Relaxed crystal structures

WReB4 (P-6m2), relaxed in r2SCAN:
{"group": "P-6m2", "cell": {"a": 2.909, "c": 7.603}, "sites": [["W", "1a", 0, 0, 0], ["Re", "1d", "1/3", "2/3", 0.5], ["B", "2g", 0, 0, 0.2975], ["B", "2h", "1/3", "2/3", 0.2098]]}

WOsB3 (P63mc), relaxed in r2SCAN:
{"group": "P6_3mc", "cell": {"a": 2.913, "c": 13.431}, "sites": [["W", "2b", "1/3", "2/3", 0.144], ["Os", "2b", "1/3", "2/3", 0.3651], ["B", "2b", "1/3", "2/3", 0.5309], ["B", "2b", "1/3", "2/3", 0.9794], ["B", "2b", "1/3", "2/3", 0.7628]]}

WReB2 (Amm2), no spin, relaxed in r2SCAN:
{"group": "Amm2", "cell": {"a": 3.048, "b": 3.108, "c": 8.58}, "sites": [["W", "2a", 0, 0, 0.146], ["B", "2a", 0, 0, 0.4434], ["Re", "2b", 0.5, 0, 0.8632], ["B", "2b", 0.5, 0, 0.5672]]}

W3MnB4 (Amm2), relaxed in r2SCAN:
{"group": "Amm2", "cell": {"a": 6.099, "b": 3.15, "c": 8.306}, "sites": [["Mn", "2a", 0, 0, 0.146], ["W", "2b", 0.5, 0, 0.1474], ["W", "4c", 0.2451, 0, 0.8588], ["B", "2a", 0, 0, 0.4471], ["B", "2b", 0.5, 0, 0.4409], ["B", "4c", 0.2435, 0, 0.5693]]}

W2CoB2 (Immm), relaxed in r2SCAN:
{"group": "Immm", "cell": {"a": 7.063, "b": 4.54, "c": 3.168}, "sites": [["Co", "2a", 0, 0, 0], ["W", "4f", 0.2011, 0.5, 0], ["B", "4h", 0, 0.2928, 0.5]]}

W3ReB4 (Amm2), relaxed in r2SCAN:
{"group": "Amm2", "cell": {"a": 6.158, "b": 3.141, "c": 8.471}, "sites": [["Re", "2a", 0, 0, 0.143], ["W", "2b", 0.5, 0, 0.144], ["W", "4c", 0.2507, 0, 0.8563], ["B", "2a", 0, 0, 0.4359], ["B", "2b", 0.5, 0, 0.4392], ["B", "4c", 0.2492, 0, 0.5608]]}

OsB (P-6m2), no spin, relaxed in r2SCAN:
{"group": "P-6m2", "cell": {"a": 2.883, "c": 2.866}, "sites": [["Os", "1a", 0, 0, 0], ["B", "1d", "1/3", "2/3", 0.5]]}

WIr2B3 (R32), relaxed in r2SCAN:
{"group": "R32", "cell": {"a": 5.069, "c": 8.651}, "sites": [["W", "3a", 0, 0, 0], ["Ir", "6c", 0, 0, 0.3348], ["B", "9e", 0.3318, 0, 0.5]]}

W2Ir3B5 (Immm), no spin, relaxed in r2SCAN:
{"group": "Immm", "cell": {"a": 3.223, "b": 7.695, "c": 8.385}, "sites": [["W", "4g", 0, 0.3047, 0], ["Ir", "2b", 0, 0.5, 0.5], ["Ir", "4i", 0, 0, 0.2546], ["B", "2c", 0.5, 0.5, 0], ["B", "8l", 0, 0.2927, 0.2969]]}

WOsB2 (Pmc21), relaxed in r2SCAN:
{"group": "Pmc2_1", "cell": {"a": 2.95, "b": 4.502, "c": 6.098}, "sites": [["W", "2a", 0, 0.8735, 0.177], ["Os", "2b", 0.5, 0.6328, 0.8159], ["B", "2a", 0, 0.3712, 0.0279], ["B", "2b", 0.5, 0.1653, 0.971]]}

W3MoB4 (Amm2), relaxed in r2SCAN:
{"group": "Amm2", "cell": {"a": 6.181, "b": 3.157, "c": 8.473}, "sites": [["Mo", "2a", 0, 0, 0.145], ["W", "2b", 0.5, 0, 0.1444], ["W", "4c", 0.25, 0, 0.8557], ["B", "2a", 0, 0, 0.4395], ["B", "2b", 0.5, 0, 0.4382], ["B", "4c", 0.2502, 0, 0.5606]]}

W3ReB4 (Imm2), no spin, relaxed in r2SCAN:
{"group": "Imm2", "cell": {"a": 3.122, "b": 3.105, "c": 16.927}, "sites": [["Re", "2a", 0, 0, 0.805], ["W", "2b", 0, 0.5, 0.0515], ["W", "2a", 0, 0, 0.1943], ["W", "2b", 0, 0.5, 0.4468], ["B", "2a", 0, 0, 0.3425], ["B", "2b", 0, 0.5, 0.5932], ["B", "2a", 0, 0, 0.6559], ["B", "2b", 0, 0.5, 0.9058]]}

W2ReB3 (Cmcm), relaxed in r2SCAN:
{"group": "Cmcm", "cell": {"a": 3.14, "b": 8.474, "c": 9.219}, "sites": [["Re", "4c", 0, 0.1424, 0.25], ["W", "8f", 0, 0.1429, 0.5801], ["B", "4c", 0, 0.4347, 0.25], ["B", "8f", 0, 0.44, 0.5845]]}
